Relaxed structures from a DFT study of these cases:
- the reaction H2 → H* + H* on wurtzite CoO(0001) with 5.7 bridging OH per nm² (a model of cobalt's native oxide)
- the reaction OH* + H2 → H* + H2O on wurtzite CoO(0001) with 5.7 bridging OH per nm² (a model of cobalt's native oxide)
- H2 adsorbed on wurtzite CoO(0001) with 5.7 bridging OH per nm² (a model of cobalt's native oxide)

They can include metastable forms and reference structures, such as a clean host or a free molecule. Learned potentials proposed many of the starting structures, and made any amorphous part.

A slab (Co48H18O56), relaxed in r2SCAN+rVV10 with the first 40 atoms held:
122
Lattice="12.7368 0 0 -6.3684 11.0304 0 0 0 25" pbc="T T F"
H 1.754 0.906 6.001
H 8.122 0.905 6.001
H 0.161 3.662 6
H 6.529 3.664 6.001
H -1.429 6.42 6.001
H 4.937 6.42 6.001
H -3.023 9.176 6.001
H 3.343 9.178 6.001
O 1.616 0.842 6.953
O 7.983 0.842 6.953
O 4.662 0.851 7.036
O 11.029 0.853 7.035
O 0.023 3.598 6.952
O 3.07 3.609 7.035
O 6.391 3.6 6.953
O 9.437 3.61 7.036
O -1.568 6.356 6.953
O 1.477 6.366 7.036
O 4.799 6.357 6.953
O 7.845 6.368 7.035
O -3.161 9.113 6.953
O -0.115 9.124 7.035
O 3.206 9.114 6.953
O 6.253 9.126 7.036
Co -0.131 1.685 7.573
Co 6.238 1.686 7.574
Co -1.722 4.443 7.574
Co 4.645 4.444 7.574
Co -3.314 7.199 7.574
Co 3.053 7.201 7.574
Co -4.906 9.958 7.574
Co 1.46 9.959 7.574
Co 3.228 1.888 7.74
Co 9.595 1.89 7.74
Co 1.635 4.645 7.739
Co 8.002 4.647 7.74
Co 0.044 7.403 7.741
Co 6.411 7.405 7.74
Co -1.55 10.16 7.74
Co 4.818 10.162 7.739
O 6.353 1.779 9.513
O -0.083 1.903 9.512
O 4.76 4.536 9.513
O -1.675 4.66 9.512
O 3.169 7.294 9.514
O -3.267 7.417 9.512
O 1.577 10.052 9.513
O -4.859 10.175 9.512
O 3.249 1.794 9.703
O 9.543 1.923 9.703
O 1.656 4.55 9.703
O 7.951 4.681 9.703
O 0.064 7.308 9.704
O 6.36 7.437 9.703
O -1.527 10.067 9.702
O 4.766 10.195 9.701
Co 7.956 0.868 10.133
Co 1.519 0.992 10.132
Co 6.364 3.626 10.132
Co -0.073 3.75 10.134
Co 4.772 6.383 10.132
Co -1.665 6.507 10.136
Co 3.18 9.141 10.133
Co -3.256 9.264 10.132
Co 4.835 0.873 10.393
Co 11.128 1.012 10.392
Co 3.243 3.631 10.393
Co 9.537 3.771 10.393
Co 1.65 6.388 10.391
Co 7.945 6.528 10.395
Co 0.059 9.146 10.392
Co 6.351 9.286 10.393
O 8.047 0.665 12.036
O 1.432 1.101 12.048
O 6.456 3.424 12.035
O 4.862 6.18 12.034
O 3.272 8.938 12.035
O -3.343 9.371 12.047
O -0.16 3.855 12.05
O -1.753 6.613 12.051
O 4.906 0.782 12.392
O 11.087 1.075 12.391
O 3.314 3.538 12.391
O 9.495 3.833 12.392
O 1.722 6.294 12.389
O 7.903 6.593 12.394
O 0.132 9.053 12.391
O 6.31 9.349 12.39
Co 6.576 1.679 12.849
Co -0.041 2.079 12.845
Co 4.984 4.435 12.848
Co -1.632 4.837 12.845
Co 3.39 7.192 12.849
Co -3.224 7.595 12.848
Co 1.801 9.95 12.849
Co -4.816 10.353 12.835
Co 3.176 1.64 12.87
Co 9.371 1.915 12.867
Co 1.585 4.397 12.87
Co 7.779 4.673 12.867
Co -0.007 7.154 12.87
Co 6.185 7.428 12.869
Co -1.598 9.912 12.866
Co 4.596 10.187 12.867
O 2.537 0.349 14.236
O 0.946 3.109 14.235
O -0.647 5.868 14.237
O -2.239 8.631 14.237
O 7.95 1.985 14.256
O 6.357 4.743 14.256
O 4.762 7.497 14.258
O 3.176 10.256 14.256
H 1.523 2.619 14.832
H 7.809 2.743 14.836
H -0.07 5.377 14.831
H 6.215 5.499 14.837
H -1.662 8.142 14.833
H 4.625 8.261 14.83
H -3.244 10.886 14.819
H 3.037 11.012 14.838
H -5.34 9.321 15.42
H 7.098 8.686 15.675

A slab (Co48H18O56), relaxed in r2SCAN+rVV10 with the first 40 atoms held:
122
Lattice="12.7368 0 0 -6.3684 11.0304 0 0 0 25" pbc="T T F"
H 1.754 0.906 6.001
H 8.122 0.905 6.001
H 0.161 3.662 6
H 6.529 3.664 6.001
H -1.429 6.42 6.001
H 4.937 6.42 6.001
H -3.023 9.176 6.001
H 3.343 9.178 6.001
O 1.616 0.842 6.953
O 7.983 0.842 6.953
O 4.662 0.851 7.036
O 11.029 0.853 7.035
O 0.023 3.598 6.952
O 3.07 3.609 7.035
O 6.391 3.6 6.953
O 9.437 3.61 7.036
O -1.568 6.356 6.953
O 1.477 6.366 7.036
O 4.799 6.357 6.953
O 7.845 6.368 7.035
O -3.161 9.113 6.953
O -0.115 9.124 7.035
O 3.206 9.114 6.953
O 6.253 9.126 7.036
Co -0.131 1.685 7.573
Co 6.238 1.686 7.574
Co -1.722 4.443 7.574
Co 4.645 4.444 7.574
Co -3.314 7.199 7.574
Co 3.053 7.201 7.574
Co -4.906 9.958 7.574
Co 1.46 9.959 7.574
Co 3.228 1.888 7.74
Co 9.595 1.89 7.74
Co 1.635 4.645 7.739
Co 8.002 4.647 7.74
Co 0.044 7.403 7.741
Co 6.411 7.405 7.74
Co -1.55 10.16 7.74
Co 4.818 10.162 7.739
O 6.351 1.777 9.514
O -0.083 1.902 9.512
O 4.759 4.535 9.514
O -1.676 4.659 9.513
O 3.166 7.294 9.513
O -3.268 7.416 9.513
O 1.575 10.051 9.513
O -4.859 10.175 9.512
O 3.249 1.793 9.702
O 9.544 1.924 9.702
O 1.656 4.55 9.702
O 7.95 4.68 9.702
O 0.064 7.307 9.703
O 6.36 7.439 9.701
O -1.528 10.064 9.702
O 4.766 10.196 9.701
Co 7.956 0.868 10.131
Co 1.519 0.993 10.134
Co 6.363 3.624 10.133
Co -0.073 3.749 10.135
Co 4.772 6.384 10.128
Co -1.666 6.507 10.136
Co 3.179 9.141 10.133
Co -3.258 9.263 10.135
Co 4.834 0.871 10.394
Co 11.128 1.013 10.392
Co 3.242 3.629 10.395
Co 9.534 3.771 10.395
Co 1.65 6.387 10.393
Co 7.943 6.527 10.395
Co 0.058 9.145 10.393
Co 6.351 9.286 10.392
O 8.053 0.664 12.033
O 1.434 1.099 12.05
O 6.457 3.419 12.037
O 4.868 6.186 12.03
O 3.273 8.937 12.035
O -3.345 9.369 12.05
O -0.16 3.855 12.051
O -1.752 6.613 12.051
O 4.911 0.776 12.392
O 11.091 1.076 12.392
O 3.316 3.538 12.392
O 9.495 3.834 12.395
O 1.725 6.295 12.391
O 7.904 6.59 12.395
O 0.133 9.051 12.391
O 6.311 9.351 12.391
Co 6.581 1.671 12.849
Co -0.036 2.079 12.846
Co 4.986 4.44 12.837
Co -1.631 4.836 12.846
Co 3.395 7.192 12.848
Co -3.223 7.594 12.846
Co 1.801 9.949 12.848
Co -4.816 10.352 12.844
Co 3.179 1.635 12.872
Co 9.374 1.915 12.865
Co 1.588 4.396 12.872
Co 7.776 4.671 12.867
Co -0.005 7.152 12.87
Co 6.189 7.434 12.865
Co -1.597 9.909 12.869
Co 4.595 10.189 12.867
O 2.536 0.346 14.241
O 0.946 3.111 14.239
O -0.647 5.868 14.238
O -2.241 8.628 14.239
O 7.957 1.976 14.259
O 6.353 4.739 14.262
O 4.77 7.496 14.257
O 3.175 10.256 14.257
H 1.524 2.623 14.836
H 7.822 2.733 14.841
H -0.069 5.376 14.832
H 6.212 5.506 14.829
H -1.663 8.137 14.834
H 4.63 8.252 14.838
H -3.255 10.87 14.824
H 3.033 11.015 14.834
H 4.935 2.767 15.288
H 4.465 2.189 15.367

A slab (Co48H18O56), relaxed in r2SCAN+rVV10 with the first 40 atoms held:
122
Lattice="12.7368 0 0 -6.3684 11.0304 0 0 0 25" pbc="T T F"
H 1.754 0.906 6.001
H 8.122 0.905 6.001
H 0.161 3.662 6
H 6.529 3.664 6.001
H -1.429 6.42 6.001
H 4.937 6.42 6.001
H -3.023 9.176 6.001
H 3.343 9.178 6.001
O 1.616 0.842 6.953
O 7.983 0.842 6.953
O 4.662 0.851 7.036
O 11.029 0.853 7.035
O 0.023 3.598 6.952
O 3.07 3.609 7.035
O 6.391 3.6 6.953
O 9.437 3.61 7.036
O -1.568 6.356 6.953
O 1.477 6.366 7.036
O 4.799 6.357 6.953
O 7.845 6.368 7.035
O -3.161 9.113 6.953
O -0.115 9.124 7.035
O 3.206 9.114 6.953
O 6.253 9.126 7.036
Co -0.131 1.685 7.573
Co 6.238 1.686 7.574
Co -1.722 4.443 7.574
Co 4.645 4.444 7.574
Co -3.314 7.199 7.574
Co 3.053 7.201 7.574
Co -4.906 9.958 7.574
Co 1.46 9.959 7.574
Co 3.228 1.888 7.74
Co 9.595 1.89 7.74
Co 1.635 4.645 7.739
Co 8.002 4.647 7.74
Co 0.044 7.403 7.741
Co 6.411 7.405 7.74
Co -1.55 10.16 7.74
Co 4.818 10.162 7.739
O 6.353 1.78 9.513
O -0.084 1.902 9.512
O 4.76 4.536 9.514
O -1.675 4.658 9.513
O 3.168 7.294 9.514
O -3.266 7.417 9.511
O 1.576 10.052 9.514
O -4.859 10.174 9.511
O 3.25 1.794 9.702
O 9.544 1.923 9.702
O 1.656 4.55 9.702
O 7.952 4.68 9.701
O 0.066 7.308 9.703
O 6.359 7.438 9.701
O -1.527 10.066 9.702
O 4.766 10.195 9.701
Co 7.956 0.869 10.133
Co 1.521 0.992 10.13
Co 6.363 3.627 10.134
Co -0.073 3.749 10.137
Co 4.772 6.383 10.134
Co -1.664 6.506 10.134
Co 3.179 9.141 10.135
Co -3.257 9.265 10.135
Co 4.836 0.872 10.391
Co 11.128 1.011 10.394
Co 3.243 3.631 10.393
Co 9.536 3.769 10.395
Co 1.651 6.387 10.393
Co 7.945 6.527 10.391
Co 0.059 9.146 10.392
Co 6.352 9.285 10.392
O 8.048 0.665 12.036
O 1.438 1.096 12.045
O 6.456 3.423 12.036
O 4.865 6.181 12.037
O -1.748 6.615 12.049
O 3.272 8.938 12.037
O -0.159 3.852 12.053
O -3.343 9.369 12.051
O 4.909 0.779 12.389
O 11.089 1.073 12.394
O 3.316 3.539 12.393
O 9.498 3.834 12.394
O 1.725 6.293 12.393
O 7.906 6.591 12.392
O 0.133 9.054 12.391
O 6.314 9.348 12.393
Co 6.576 1.677 12.847
Co -0.034 2.071 12.837
Co 4.985 4.436 12.849
Co -1.63 4.84 12.844
Co 3.393 7.193 12.849
Co -3.221 7.593 12.844
Co -4.813 10.352 12.844
Co 3.181 1.638 12.867
Co 9.37 1.913 12.868
Co 1.585 4.394 12.872
Co 7.781 4.673 12.865
Co -0.004 7.155 12.87
Co 6.19 7.431 12.866
Co -1.597 9.91 12.869
Co 1.801 9.951 12.851
Co 4.597 10.186 12.868
O 2.537 0.356 14.238
O 0.947 3.1 14.24
O -0.645 5.872 14.239
O -2.237 8.624 14.237
O 7.946 1.988 14.26
O 6.362 4.741 14.258
O 4.769 7.501 14.257
O 3.177 10.259 14.259
H 1.534 2.603 14.821
H 7.795 2.753 14.829
H -0.066 5.387 14.837
H 6.223 5.498 14.838
H -1.659 8.132 14.83
H 4.629 8.258 14.838
H -3.254 10.897 14.833
H 3.04 11.015 14.841
H -1.467 2.842 15.297
H 10.536 2.735 15.392

A slab (Co48H18O56), relaxed in r2SCAN+rVV10 with the first 40 atoms held:
122
Lattice="12.7368 0 0 -6.3684 11.0304 0 0 0 25" pbc="T T F"
H 1.754 0.906 6.001
H 8.122 0.905 6.001
H 0.161 3.662 6
H 6.529 3.664 6.001
H -1.429 6.42 6.001
H 4.937 6.42 6.001
H -3.023 9.176 6.001
H 3.343 9.178 6.001
O 1.616 0.842 6.953
O 7.983 0.842 6.953
O 4.662 0.851 7.036
O 11.029 0.853 7.035
O 0.023 3.598 6.952
O 3.07 3.609 7.035
O 6.391 3.6 6.953
O 9.437 3.61 7.036
O -1.568 6.356 6.953
O 1.477 6.366 7.036
O 4.799 6.357 6.953
O 7.845 6.368 7.035
O -3.161 9.113 6.953
O -0.115 9.124 7.035
O 3.206 9.114 6.953
O 6.253 9.126 7.036
Co -0.131 1.685 7.573
Co 6.238 1.686 7.574
Co -1.722 4.443 7.574
Co 4.645 4.444 7.574
Co -3.314 7.199 7.574
Co 3.053 7.201 7.574
Co -4.906 9.958 7.574
Co 1.46 9.959 7.574
Co 3.228 1.888 7.74
Co 9.595 1.89 7.74
Co 1.635 4.645 7.739
Co 8.002 4.647 7.74
Co 0.044 7.403 7.741
Co 6.411 7.405 7.74
Co -1.55 10.16 7.74
Co 4.818 10.162 7.739
O 6.352 1.778 9.514
O -0.082 1.903 9.512
O 4.76 4.536 9.514
O -1.675 4.66 9.513
O 3.167 7.294 9.513
O -3.267 7.416 9.513
O 1.575 10.051 9.513
O -4.859 10.175 9.513
O 3.249 1.793 9.703
O 9.544 1.922 9.703
O 1.655 4.551 9.702
O 7.95 4.68 9.703
O 0.064 7.307 9.704
O 6.36 7.438 9.703
O -1.529 10.064 9.703
O 4.765 10.195 9.701
Co 7.956 0.868 10.131
Co 1.52 0.993 10.134
Co 6.363 3.625 10.133
Co -0.073 3.749 10.136
Co 4.771 6.384 10.129
Co -1.665 6.507 10.136
Co 3.178 9.141 10.133
Co -3.258 9.264 10.135
Co 4.834 0.872 10.393
Co 11.129 1.012 10.393
Co 3.241 3.63 10.394
Co 9.536 3.77 10.393
Co 1.651 6.387 10.393
Co 7.944 6.527 10.394
Co 0.058 9.145 10.392
Co 6.351 9.286 10.391
O 8.052 0.665 12.033
O 1.435 1.097 12.05
O 6.456 3.422 12.036
O 4.867 6.187 12.031
O 3.272 8.938 12.035
O -0.16 3.855 12.051
O -1.753 6.612 12.051
O -3.344 9.368 12.05
O 4.909 0.776 12.39
O 11.09 1.076 12.391
O 3.315 3.538 12.39
O 9.495 3.833 12.391
O 1.724 6.295 12.391
O 7.902 6.589 12.392
O 0.131 9.051 12.39
O 6.31 9.35 12.389
Co 6.578 1.673 12.849
Co -0.037 2.078 12.846
Co 4.984 4.44 12.838
Co -1.632 4.835 12.846
Co 3.393 7.193 12.849
Co -3.225 7.592 12.847
Co 1.8 9.95 12.849
Co -4.817 10.351 12.845
Co 3.179 1.636 12.873
Co 9.374 1.914 12.867
Co 1.587 4.395 12.871
Co 7.778 4.67 12.869
Co -0.005 7.153 12.871
Co 6.189 7.433 12.866
Co -1.598 9.91 12.871
Co 4.594 10.188 12.867
O 2.536 0.345 14.241
O 0.945 3.111 14.239
O -0.646 5.867 14.237
O -2.239 8.625 14.237
O 7.954 1.98 14.258
O 6.352 4.739 14.261
O 4.768 7.499 14.256
O 3.174 10.257 14.257
H 1.521 2.623 14.837
H 7.818 2.736 14.84
H -0.068 5.376 14.831
H 6.212 5.505 14.83
H -1.661 8.134 14.832
H 4.628 8.254 14.837
H -3.255 10.87 14.824
H 3.032 11.015 14.835
H 4.926 2.762 15.296
H 4.435 2.202 15.371

A slab (Co48H16O55), relaxed in r2SCAN+rVV10 with the first 40 atoms held:
119
Lattice="12.7368 0 0 -6.3684 11.0304 0 0 0 25" pbc="T T F"
H 1.754 0.906 6.001
H 8.122 0.905 6.001
H 0.161 3.662 6
H 6.529 3.664 6.001
H -1.429 6.42 6.001
H 4.937 6.42 6.001
H -3.023 9.176 6.001
H 3.343 9.178 6.001
O 1.616 0.842 6.953
O 7.983 0.842 6.953
O 4.662 0.851 7.036
O 11.029 0.853 7.035
O 0.023 3.598 6.952
O 3.07 3.609 7.035
O 6.391 3.6 6.953
O 9.437 3.61 7.036
O -1.568 6.356 6.953
O 1.477 6.366 7.036
O 4.799 6.357 6.953
O 7.845 6.368 7.035
O -3.161 9.113 6.953
O -0.115 9.124 7.035
O 3.206 9.114 6.953
O 6.253 9.126 7.036
Co -0.131 1.685 7.573
Co 6.238 1.686 7.574
Co -1.722 4.443 7.574
Co 4.645 4.444 7.574
Co -3.314 7.199 7.574
Co 3.053 7.201 7.574
Co -4.906 9.958 7.574
Co 1.46 9.959 7.574
Co 3.228 1.888 7.74
Co 9.595 1.89 7.74
Co 1.635 4.645 7.739
Co 8.002 4.647 7.74
Co 0.044 7.403 7.741
Co 6.411 7.405 7.74
Co -1.55 10.16 7.74
Co 4.818 10.162 7.739
O 6.339 1.805 9.524
O -0.089 1.892 9.511
O 4.754 4.54 9.516
O -1.659 4.675 9.503
O 3.184 7.279 9.519
O -3.27 7.422 9.514
O 1.574 10.064 9.515
O -4.868 10.162 9.514
O 3.238 1.768 9.693
O 9.536 1.895 9.698
O 1.634 4.559 9.689
O 7.959 4.682 9.71
O 0.062 7.317 9.704
O 6.335 7.426 9.708
O -1.529 10.077 9.704
O 4.765 10.182 9.699
Co 1.51 0.978 10.141
Co 6.346 3.644 10.145
Co -0.075 3.739 10.136
Co -1.664 6.519 10.137
Co 3.173 9.132 10.126
Co -3.256 9.273 10.137
Co 7.932 0.876 10.152
Co 4.766 6.364 10.207
Co 3.216 3.618 10.344
Co 9.565 3.749 10.337
Co 4.828 0.88 10.407
Co 11.128 0.995 10.393
Co 1.651 6.391 10.391
Co 7.934 6.548 10.384
Co 0.057 9.154 10.392
Co 6.345 9.273 10.402
O -0.173 3.832 12.045
O 3.24 8.928 12.027
O 7.973 0.701 12.059
O 1.419 1.082 12.053
O 6.485 3.518 12.078
O 4.899 6.119 12.11
O -1.769 6.603 12.054
O -3.337 9.376 12.051
O 3.251 3.52 12.304
O 9.536 3.792 12.338
O 4.907 0.814 12.406
O 11.077 1.051 12.386
O 1.711 6.288 12.381
O 7.889 6.618 12.415
O 0.115 9.056 12.387
O 6.313 9.336 12.397
Co 7.848 4.718 12.588
Co -1.622 4.826 12.845
Co 3.383 7.173 12.845
Co 1.779 9.967 12.835
Co 3.159 1.656 12.886
Co 6.537 1.75 12.931
Co 9.366 1.89 12.864
Co -0.051 2.06 12.851
Co 4.923 4.348 12.928
Co 1.572 4.384 12.868
Co -0.012 7.154 12.864
Co 6.166 7.429 12.932
Co -3.21 7.611 12.859
Co -1.599 9.941 12.881
Co 4.583 10.157 12.865
Co -4.817 10.345 12.853
O 2.538 0.348 14.235
O 0.924 3.106 14.237
O -0.646 5.861 14.229
O 4.709 7.605 14.234
O -2.231 8.645 14.244
O 3.149 10.276 14.241
O 7.976 2.009 14.277
H 5.221 4.061 14.452
H 9.381 0.003 14.821
H -0.069 5.376 14.829
H -1.654 8.162 14.845
H 4.546 8.367 14.801
H -3.258 10.903 14.847
H 1.501 2.642 14.853
H 7.9 2.729 14.911

A slab (Co48H16O55), relaxed in r2SCAN+rVV10 with the first 40 atoms held:
119
Lattice="12.7368 0 0 -6.3684 11.0304 0 0 0 25" pbc="T T F"
H 1.754 0.906 6.001
H 8.122 0.905 6.001
H 0.161 3.662 6
H 6.529 3.664 6.001
H -1.429 6.42 6.001
H 4.937 6.42 6.001
H -3.023 9.176 6.001
H 3.343 9.178 6.001
O 1.616 0.842 6.953
O 7.983 0.842 6.953
O 4.662 0.851 7.036
O 11.029 0.853 7.035
O 0.023 3.598 6.952
O 3.07 3.609 7.035
O 6.391 3.6 6.953
O 9.437 3.61 7.036
O -1.568 6.356 6.953
O 1.477 6.366 7.036
O 4.799 6.357 6.953
O 7.845 6.368 7.035
O -3.161 9.113 6.953
O -0.115 9.124 7.035
O 3.206 9.114 6.953
O 6.253 9.126 7.036
Co -0.131 1.685 7.573
Co 6.238 1.686 7.574
Co -1.722 4.443 7.574
Co 4.645 4.444 7.574
Co -3.314 7.199 7.574
Co 3.053 7.201 7.574
Co -4.906 9.958 7.574
Co 1.46 9.959 7.574
Co 3.228 1.888 7.74
Co 9.595 1.89 7.74
Co 1.635 4.645 7.739
Co 8.002 4.647 7.74
Co 0.044 7.403 7.741
Co 6.411 7.405 7.74
Co -1.55 10.16 7.74
Co 4.818 10.162 7.739
O 6.353 1.763 9.509
O -0.077 1.903 9.512
O 4.758 4.544 9.514
O -1.677 4.653 9.516
O 3.168 7.293 9.512
O -3.268 7.416 9.512
O 1.573 10.05 9.512
O -4.862 10.174 9.514
O 3.255 1.802 9.707
O 9.547 1.927 9.705
O 1.662 4.545 9.704
O 7.956 4.682 9.699
O 0.061 7.306 9.703
O 6.356 7.438 9.703
O -1.53 10.065 9.704
O 4.776 10.196 9.701
Co 7.964 0.865 10.129
Co 1.525 0.992 10.133
Co 6.365 3.618 10.071
Co -0.07 3.749 10.139
Co 4.77 6.391 10.148
Co -1.667 6.503 10.134
Co 3.184 9.144 10.118
Co -3.26 9.264 10.135
Co 4.832 0.869 10.4
Co 11.135 1.012 10.393
Co 3.247 3.635 10.412
Co 9.536 3.773 10.41
Co 1.65 6.385 10.388
Co 7.942 6.531 10.394
Co 0.055 9.144 10.394
Co 6.354 9.281 10.409
O 8.049 0.668 12.032
O 1.453 1.111 12.048
O 6.47 3.384 11.976
O -1.761 6.602 12.048
O 3.265 8.948 12.017
O -0.155 3.86 12.055
O 4.866 6.188 12.05
O -3.346 9.365 12.05
O 4.913 0.775 12.399
O 11.096 1.073 12.39
O 3.371 3.564 12.418
O 9.462 3.843 12.413
O 1.716 6.29 12.383
O 7.892 6.582 12.389
O 0.128 9.046 12.39
O 6.324 9.339 12.405
Co -0.029 2.08 12.841
Co 5.097 4.44 12.788
Co 7.692 4.666 12.81
Co -1.646 4.826 12.849
Co 3.373 7.205 12.842
Co -3.232 7.583 12.842
Co 1.797 9.949 12.844
Co -4.809 10.361 12.843
Co 3.191 1.662 12.886
Co 6.58 1.659 12.861
Co 9.379 1.915 12.858
Co 1.61 4.391 12.866
Co -0.014 7.144 12.869
Co 6.188 7.413 12.938
Co -1.603 9.902 12.874
Co 4.601 10.175 12.866
H 6.367 4.8 13.967
O 2.546 0.362 14.235
O 0.965 3.107 14.229
O -0.654 5.859 14.235
O 4.712 7.579 14.235
O -2.246 8.613 14.234
O 3.171 10.263 14.249
O 7.963 1.961 14.261
H 1.535 2.619 14.833
H -0.073 5.369 14.827
H -1.673 8.121 14.832
H 4.556 8.335 14.812
H -3.251 10.9 14.835
H 3.026 11.025 14.821
H 7.872 2.705 14.865

A slab (Co48H16O56), relaxed in r2SCAN+rVV10 with the first 40 atoms held:
120
Lattice="12.7368 0 0 -6.3684 11.0304 0 0 0 25" pbc="T T F"
H 1.754 0.906 6.001
H 8.122 0.905 6.001
H 0.161 3.662 6
H 6.529 3.664 6.001
H -1.429 6.42 6.001
H 4.937 6.42 6.001
H -3.023 9.176 6.001
H 3.343 9.177 6.001
O 1.616 0.841 6.953
O 7.983 0.842 6.953
O 4.662 0.851 7.036
O 11.029 0.853 7.035
O 0.023 3.599 6.952
O 3.07 3.609 7.035
O 6.391 3.6 6.953
O 9.437 3.61 7.036
O -1.568 6.356 6.953
O 1.477 6.366 7.035
O 4.799 6.357 6.953
O 7.845 6.368 7.035
O -3.161 9.113 6.953
O -0.115 9.124 7.035
O 3.206 9.114 6.953
O 6.253 9.125 7.036
Co -0.131 1.685 7.573
Co 6.237 1.686 7.574
Co -1.722 4.443 7.574
Co 4.645 4.444 7.574
Co -3.314 7.199 7.574
Co 3.053 7.201 7.574
Co -4.906 9.958 7.574
Co 1.461 9.959 7.574
Co 3.227 1.888 7.74
Co 9.595 1.89 7.74
Co 1.635 4.645 7.739
Co 8.002 4.647 7.74
Co 0.044 7.403 7.741
Co 6.411 7.405 7.739
Co -1.549 10.16 7.74
Co 4.818 10.162 7.739
O 6.358 1.771 9.513
O -0.078 1.895 9.512
O 4.764 4.528 9.514
O -1.67 4.653 9.513
O 3.172 7.286 9.513
O -3.263 7.411 9.513
O 1.581 10.043 9.513
O -4.854 10.168 9.512
O 3.251 1.788 9.704
O 9.547 1.918 9.702
O 1.659 4.545 9.703
O 7.956 4.676 9.703
O 0.068 7.302 9.703
O 6.361 7.433 9.702
O -1.524 10.061 9.703
O 4.771 10.191 9.702
Co 7.961 0.859 10.131
Co 1.523 0.984 10.135
Co 6.37 3.618 10.13
Co -0.069 3.741 10.134
Co 4.776 6.375 10.132
Co -1.661 6.5 10.134
Co 3.185 9.133 10.131
Co -3.252 9.257 10.134
Co 4.839 0.868 10.392
Co 11.132 1.008 10.394
Co 3.247 3.625 10.393
Co 9.541 3.765 10.395
Co 1.655 6.382 10.393
Co 7.947 6.523 10.394
Co 0.062 9.14 10.393
Co 6.356 9.281 10.394
O 8.052 0.658 12.034
O 1.434 1.091 12.05
O 6.46 3.415 12.033
O -0.158 3.849 12.05
O 4.867 6.172 12.034
O -1.75 6.606 12.049
O 3.276 8.93 12.034
O -3.343 9.363 12.049
O 4.91 0.773 12.389
O 11.09 1.069 12.392
O 3.316 3.531 12.391
O 9.498 3.827 12.393
O 1.725 6.289 12.391
O 7.905 6.584 12.392
O 0.133 9.047 12.39
O 6.314 9.341 12.393
Co 6.579 1.67 12.847
Co -0.038 2.072 12.845
Co 4.986 4.425 12.847
Co -1.629 4.831 12.846
Co 3.394 7.184 12.848
Co -3.221 7.587 12.845
Co 1.803 9.942 12.847
Co -4.813 10.344 12.846
Co 3.181 1.631 12.869
Co 9.373 1.91 12.866
Co 1.587 4.389 12.872
Co 7.78 4.667 12.866
Co -0.003 7.146 12.87
Co 6.188 7.423 12.866
Co -1.596 9.904 12.869
Co 4.597 10.182 12.865
O 2.54 0.346 14.237
O 0.946 3.102 14.237
O -0.645 5.864 14.238
O -2.236 8.618 14.237
O 7.953 1.976 14.256
O 6.36 4.729 14.258
O 4.768 7.487 14.258
O 3.177 10.246 14.257
H 1.528 2.607 14.825
H 7.81 2.739 14.829
H -0.064 5.371 14.827
H 6.217 5.49 14.832
H -1.655 8.123 14.824
H 4.626 8.246 14.835
H -3.247 10.882 14.826
H 3.036 11.006 14.833

A slab (Co48H16O55), relaxed in r2SCAN+rVV10 with the first 40 atoms held:
119
Lattice="12.7368 0 0 -6.3684 11.0304 0 0 0 25" pbc="T T F"
H 1.754 0.906 6.001
H 8.122 0.905 6.001
H 0.161 3.662 6
H 6.529 3.664 6.001
H -1.429 6.42 6.001
H 4.937 6.42 6.001
H -3.023 9.176 6.001
H 3.343 9.177 6.001
O 1.616 0.841 6.953
O 7.983 0.842 6.953
O 4.662 0.851 7.036
O 11.029 0.853 7.035
O 0.023 3.599 6.952
O 3.07 3.609 7.035
O 6.391 3.6 6.953
O 9.437 3.61 7.036
O -1.568 6.356 6.953
O 1.477 6.366 7.035
O 4.799 6.357 6.953
O 7.845 6.368 7.035
O -3.161 9.113 6.953
O -0.115 9.124 7.035
O 3.206 9.114 6.953
O 6.253 9.125 7.036
Co -0.131 1.685 7.573
Co 6.237 1.686 7.574
Co -1.722 4.443 7.574
Co 4.645 4.444 7.574
Co -3.314 7.199 7.574
Co 3.053 7.201 7.574
Co -4.906 9.958 7.574
Co 1.461 9.959 7.574
Co 3.227 1.888 7.74
Co 9.595 1.89 7.74
Co 1.635 4.645 7.739
Co 8.002 4.647 7.74
Co 0.044 7.403 7.741
Co 6.411 7.405 7.739
Co -1.549 10.16 7.74
Co 4.818 10.162 7.739
O 6.349 1.787 9.514
O -0.086 1.896 9.515
O 4.759 4.536 9.512
O -1.676 4.659 9.512
O 3.165 7.293 9.512
O -3.27 7.417 9.514
O 1.576 10.035 9.509
O -4.854 10.176 9.512
O 3.254 1.788 9.706
O 9.547 1.924 9.699
O 1.653 4.549 9.701
O 7.946 4.68 9.703
O 0.062 7.308 9.704
O 6.368 7.438 9.701
O -1.522 10.075 9.707
O 4.77 10.2 9.705
Co 7.955 0.861 10.071
Co 1.521 0.993 10.14
Co 6.361 3.633 10.149
Co -0.075 3.746 10.133
Co 4.776 6.387 10.119
Co -1.668 6.507 10.135
Co 3.187 9.139 10.129
Co -3.252 9.265 10.133
Co 4.839 0.877 10.413
Co 11.127 1.015 10.41
Co 3.241 3.629 10.388
Co 9.533 3.774 10.392
Co 1.648 6.386 10.394
Co 7.946 6.523 10.41
Co 0.055 9.142 10.4
Co 6.358 9.285 10.392
O 8.063 0.627 11.976
O -0.168 3.845 12.047
O 4.858 6.191 12.018
O 3.273 8.941 12.032
O -3.323 9.385 12.048
O 1.437 1.104 12.055
O 6.459 3.431 12.051
O -1.753 6.609 12.05
O 4.964 0.807 12.418
O 11.053 1.086 12.413
O 3.309 3.534 12.383
O 9.485 3.826 12.388
O 1.721 6.289 12.39
O 7.917 6.582 12.406
O 0.137 9.049 12.399
O 6.32 9.346 12.39
Co 6.69 1.683 12.789
Co 9.284 1.911 12.809
Co -0.054 2.069 12.849
Co 4.967 4.449 12.842
Co -1.639 4.827 12.841
Co 3.39 7.191 12.845
Co -3.217 7.604 12.844
Co -4.806 10.353 12.841
Co 3.202 1.634 12.866
Co 1.578 4.386 12.868
Co 7.782 4.656 12.938
Co -0.01 7.146 12.875
Co 6.194 7.419 12.867
Co -1.584 9.935 12.884
Co 1.805 9.933 12.86
Co 4.602 10.188 12.858
H 7.965 2.047 13.966
O 2.56 0.349 14.228
O 0.937 3.103 14.235
O 6.306 4.824 14.234
O -0.652 5.856 14.233
O 4.763 7.506 14.249
O -2.23 8.635 14.235
O 3.188 10.234 14.261
H 1.517 2.614 14.828
H -0.081 5.363 14.832
H 6.15 5.579 14.812
H -1.66 8.144 14.837
H 4.618 8.269 14.822
H -3.239 10.891 14.832
H 3.096 10.98 14.863
